Relaxed structures from a DFT study of the step O-H* + SiMe3Cl → O-SiMe2Cl* + CH4 on α-cristobalite SiO2(101) with 4.9 single silanols per nm²

They can include metastable forms, forms that only their symmetry keeps from distorting, and reference structures, such as a clean host or a free molecule. Many lattices were held, and may come from another functional. Learned potentials proposed many of the starting structures, and made any amorphous part.

A slab (2 C, 1 Cl, 21 H, 64 O and 33 Si atoms), relaxed in r2SCAN+rVV10 with the first 40 atoms held:
121
Lattice="12.8567 0 0 -2.0524 12.6918 0 0 0 21" pbc="T T F"
H 7.08 2.814 4.75
H 3.353 5.987 4.75
H -0.375 9.16 4.75
H 8.755 12.333 4.75
H 1.73 0.184 5.224
H 10.859 3.357 5.224
H 7.132 6.53 5.224
H 3.405 9.703 5.224
O 5.86 1.102 6.082
Si 6.589 2.542 6.105
O 2.133 4.275 6.082
Si 2.862 5.715 6.105
O 11.262 7.448 6.082
Si -0.866 8.888 6.105
O 7.535 10.621 6.082
Si 8.264 12.061 6.105
O 9.267 0.518 6.524
O 5.539 3.691 6.524
O 1.812 6.864 6.524
O 10.941 10.037 6.524
Si 2.254 0.295 6.593
O 0 2.816 6.648
Si 11.383 3.467 6.593
O 9.129 5.989 6.648
Si 7.656 6.64 6.593
O 5.402 9.162 6.648
Si 3.929 9.813 6.593
O 1.675 12.335 6.648
O 2.383 1.84 7.04
O 11.512 5.013 7.04
O 7.785 8.186 7.04
O 4.058 11.358 7.04
Si 5.232 0.017 7.095
Si 1.505 3.19 7.095
Si 10.634 6.363 7.095
Si 6.907 9.536 7.095
O 7.806 2.577 7.164
O 4.078 5.75 7.164
O 0.351 8.923 7.164
O 9.481 12.096 7.164
Si 9.109 1.721 7.603
O 10.409 2.679 7.614
Si 5.378 4.891 7.603
O 6.68 5.848 7.615
Si 1.649 8.063 7.602
O 2.952 9.02 7.618
Si 10.775 11.238 7.597
O -0.772 12.187 7.618
O 5.251 0.645 8.586
O 1.536 3.835 8.571
O 10.679 7.015 8.567
O 6.917 10.157 8.586
O 8.951 1.154 9.106
O 5.191 4.304 9.098
O 1.439 7.48 9.095
O 10.521 10.665 9.085
O 9.22 5.335 9.946
O 0.147 2.117 9.986
Si 0.888 3.558 10.015
Si 10.007 6.749 10.003
O 1.794 11.665 10.022
Si 4.623 0.397 10.051
O 5.489 8.528 10.075
Si 6.293 9.934 10.057
O 8.986 7.945 10.349
O 3.595 1.592 10.414
O -0.159 4.737 10.364
O 5.31 11.162 10.411
Si 9.445 1.379 10.635
Si 5.692 4.519 10.625
Si 1.938 7.655 10.625
Si 11.067 10.827 10.596
O -0.318 10.173 10.693
O 7.168 3.906 10.85
O 3.409 7.031 10.82
O 10.913 0.756 10.89
O 9.573 2.948 11.003
O 5.804 6.084 10.993
O 2.048 9.216 11.033
O -1.636 12.38 11.017
Si 12.471 1.087 11.128
O 2.054 3.604 11.132
Si 8.708 4.307 11.095
O 11.165 6.747 11.134
Si 4.936 7.44 11.147
Si 1.197 10.585 11.065
O 5.788 0.424 11.171
O 7.48 9.939 11.156
Si 3.373 2.753 11.525
Si -0.381 5.874 11.499
Si 8.783 9.054 11.517
Si 5.085 12.293 11.548
O 8.383 0.634 11.59
O 4.661 3.728 11.592
O 0.897 6.865 11.585
O 10.068 10.04 11.596
O 8.908 5.024 12.55
O 1.27 11.253 12.533
O -0.134 1.766 12.591
O 5.013 8.021 12.657
H 0.788 1.778 12.889
H 9.806 4.98 12.91
O -0.73 5.171 12.927
O 8.5 8.323 12.939
O 2.98 2.125 12.973
H 8.656 7.371 12.98
H 5.856 8.362 12.977
O 4.918 11.549 12.973
H -0.362 4.295 13.088
H 3.585 1.528 13.431
H 4.389 11.972 13.658
H 3.178 9.367 14.021
H 1.627 8.527 14.098
Si 1.295 10.94 14.13
H -1.045 10.299 14.368
C 2.193 9.377 14.495
H -0.856 12.044 14.562
C -0.413 11.076 14.81
Cl 2.412 12.537 14.93
H 2.318 9.227 15.57
H -0.432 10.956 15.895

A slab (2 C, 1 Cl, 21 H, 64 O and 33 Si atoms), relaxed in rev-vdW-DF2 with the first 40 atoms held:
121
Lattice="12.8567 0 0 -2.0524 12.6918 0 0 0 21" pbc="T T F"
H 7.08 2.814 4.75
H 3.353 5.987 4.75
H -0.375 9.16 4.75
H 8.755 12.333 4.75
H 1.73 0.184 5.224
H 10.859 3.357 5.224
H 7.132 6.53 5.224
H 3.405 9.703 5.224
O 5.86 1.102 6.082
Si 6.589 2.542 6.105
O 2.133 4.275 6.082
Si 2.862 5.715 6.105
O 11.262 7.448 6.082
Si -0.866 8.888 6.105
O 7.535 10.621 6.082
Si 8.264 12.061 6.105
O 9.267 0.518 6.524
O 5.539 3.691 6.524
O 1.812 6.864 6.524
O 10.941 10.037 6.524
Si 2.254 0.295 6.593
O 0 2.816 6.648
Si 11.383 3.467 6.593
O 9.129 5.989 6.648
Si 7.656 6.64 6.593
O 5.402 9.162 6.648
Si 3.929 9.813 6.593
O 1.675 12.335 6.648
O 2.383 1.84 7.04
O 11.512 5.013 7.04
O 7.785 8.186 7.04
O 4.058 11.358 7.04
Si 5.232 0.017 7.095
Si 1.505 3.19 7.095
Si 10.634 6.363 7.095
Si 6.907 9.536 7.095
O 7.806 2.577 7.164
O 4.078 5.75 7.164
O 0.351 8.923 7.164
O 9.481 12.096 7.164
Si 9.111 1.716 7.624
O 10.419 2.68 7.646
Si 5.379 4.886 7.625
O 6.69 5.849 7.648
Si 1.65 8.059 7.624
Si 10.776 11.233 7.619
O 2.962 9.02 7.65
O -0.763 12.187 7.651
O 5.255 0.657 8.598
O 1.54 3.845 8.582
O 10.684 7.027 8.578
O 6.918 10.17 8.597
O 8.94 1.136 9.135
O 5.18 4.285 9.126
O 1.426 7.459 9.123
O 10.504 10.648 9.114
O 0.152 2.101 10.006
Si 0.881 3.561 10.034
O 9.225 5.322 9.965
Si 10.002 6.756 10.021
O 1.796 11.649 10.033
Si 4.614 0.401 10.069
O 5.494 8.513 10.092
Si 6.285 9.941 10.077
O 3.56 1.592 10.429
O -0.19 4.739 10.376
O 8.956 7.95 10.36
O 5.275 11.165 10.429
Si 11.079 10.8 10.63
Si 9.459 1.357 10.67
Si 5.708 4.494 10.66
Si 1.952 7.629 10.659
O -0.305 10.112 10.707
O 3.426 6.975 10.843
O 10.927 0.697 10.917
O 7.186 3.848 10.874
O 9.627 2.934 11.044
O 5.857 6.067 11.035
Si 8.727 4.287 11.132
O 2.096 9.199 11.075
Si 1.21 10.562 11.095
O -1.586 12.36 11.059
O 5.773 0.45 11.214
Si 12.488 1.064 11.166
O 2.047 3.636 11.17
O 11.159 6.78 11.172
Si 4.956 7.419 11.184
O 7.473 9.973 11.194
Si -0.395 5.871 11.536
O 8.388 0.628 11.648
Si 3.359 2.753 11.564
O 0.906 6.849 11.646
Si 8.766 9.051 11.554
Si 5.069 12.292 11.592
O 4.671 3.713 11.651
O 10.078 10.022 11.657
O -0.128 1.754 12.641
O 8.916 5.016 12.599
O 1.261 11.245 12.57
O 5.018 8.007 12.705
H 0.808 1.776 12.938
O 2.939 2.117 13.018
H 9.826 4.972 12.958
O -0.774 5.152 12.966
H 8.624 7.341 13.013
H 5.882 8.307 13.043
O 8.447 8.301 12.976
O 4.894 11.535 13.023
H -0.41 4.261 13.119
H 3.547 1.512 13.488
H 4.351 11.967 13.709
H 3.164 9.33 14.07
H 1.596 8.492 14.189
Si 1.274 10.922 14.181
H -1.086 10.285 14.41
C 2.178 9.353 14.562
H -0.889 12.046 14.599
C -0.448 11.069 14.854
Cl 2.396 12.54 14.985
H 2.317 9.226 15.647
H -0.469 10.952 15.949

A slab (2 C, 1 Cl, 21 H, 64 O and 33 Si atoms), relaxed in PBEsol with the first 40 atoms held:
121
Lattice="12.8567 0 0 -2.0524 12.6918 0 0 0 21" pbc="T T F"
H 7.08 2.814 4.75
H 3.353 5.987 4.75
H -0.375 9.16 4.75
H 8.755 12.333 4.75
H 1.73 0.184 5.224
H 10.859 3.357 5.224
H 7.132 6.53 5.224
H 3.405 9.703 5.224
O 5.86 1.102 6.082
Si 6.589 2.542 6.105
O 2.133 4.275 6.082
Si 2.862 5.715 6.105
O 11.262 7.448 6.082
Si -0.866 8.888 6.105
O 7.535 10.621 6.082
Si 8.264 12.061 6.105
O 9.267 0.518 6.524
O 5.539 3.691 6.524
O 1.812 6.864 6.524
O 10.941 10.037 6.524
Si 2.254 0.295 6.593
O 0 2.816 6.648
Si 11.383 3.467 6.593
O 9.129 5.989 6.648
Si 7.656 6.64 6.593
O 5.402 9.162 6.648
Si 3.929 9.813 6.593
O 1.675 12.335 6.648
O 2.383 1.84 7.04
O 11.512 5.013 7.04
O 7.785 8.186 7.04
O 4.058 11.358 7.04
Si 5.232 0.017 7.095
Si 1.505 3.19 7.095
Si 10.634 6.363 7.095
Si 6.907 9.536 7.095
O 7.806 2.577 7.164
O 4.078 5.75 7.164
O 0.351 8.923 7.164
O 9.481 12.096 7.164
Si 9.113 1.72 7.618
O 10.418 2.681 7.634
Si 5.381 4.889 7.62
O 6.687 5.85 7.635
Si 1.651 8.062 7.62
O 2.959 9.021 7.638
Si 10.778 11.236 7.615
O -0.763 12.187 7.639
O 5.231 0.621 8.608
O 1.545 3.845 8.575
O 10.69 7.021 8.573
O 6.909 10.151 8.602
O 8.96 1.167 9.138
O 5.203 4.303 9.127
O 1.44 7.489 9.129
O 10.515 10.679 9.117
O 9.193 5.346 9.948
O 0.169 2.101 9.993
Si 0.887 3.561 10.022
Si 9.997 6.759 10.008
Si 4.621 0.404 10.095
O 5.438 8.55 10.106
Si 6.276 9.945 10.082
O 1.789 11.667 10.142
O 8.973 7.97 10.332
O 3.587 1.612 10.44
O -0.192 4.73 10.352
O 5.311 11.199 10.434
Si 11.051 10.833 10.645
Si 9.456 1.409 10.675
Si 5.693 4.536 10.667
Si 1.92 7.647 10.679
O -0.335 10.159 10.749
O 7.169 3.917 10.938
O 3.394 7.017 10.897
O 10.925 0.778 10.955
O 5.816 6.109 11.026
O 9.594 2.983 11.051
Si 8.715 4.343 11.146
O 2.033 9.204 11.13
O -1.631 12.384 11.095
O 5.801 0.477 11.207
Si 12.491 1.111 11.181
O 2.049 3.648 11.152
O 11.148 6.763 11.157
Si 4.925 7.458 11.205
O 7.456 9.94 11.201
Si 1.171 10.576 11.174
Si -0.413 5.849 11.513
Si 8.764 9.04 11.543
O 8.399 0.666 11.647
Si 3.36 2.776 11.558
O 4.654 3.752 11.648
O 0.877 6.833 11.634
O 10.044 10.044 11.649
Si 5.093 12.323 11.59
O -0.084 1.837 12.627
O 8.968 5.094 12.588
O 5.036 8.031 12.724
O 1.197 11.206 12.669
H 0.866 1.865 12.891
O -0.81 5.106 12.924
H 9.904 5.053 12.892
H 8.65 7.294 12.945
O 8.472 8.258 12.947
O 2.919 2.155 13.008
H -0.494 4.185 13.023
H 5.922 8.308 13.025
O 4.912 11.589 13.027
H 3.521 1.549 13.492
H 4.338 12.035 13.683
H 3.321 9.492 14.119
Si 1.382 11.015 14.282
H 1.808 8.616 14.473
C 2.386 9.528 14.705
H -0.908 10.335 14.844
H -0.756 12.113 14.841
Cl 4.557 0.032 14.86
C -0.252 11.176 15.13
H 2.636 9.511 15.779
H -0.135 11.167 16.226
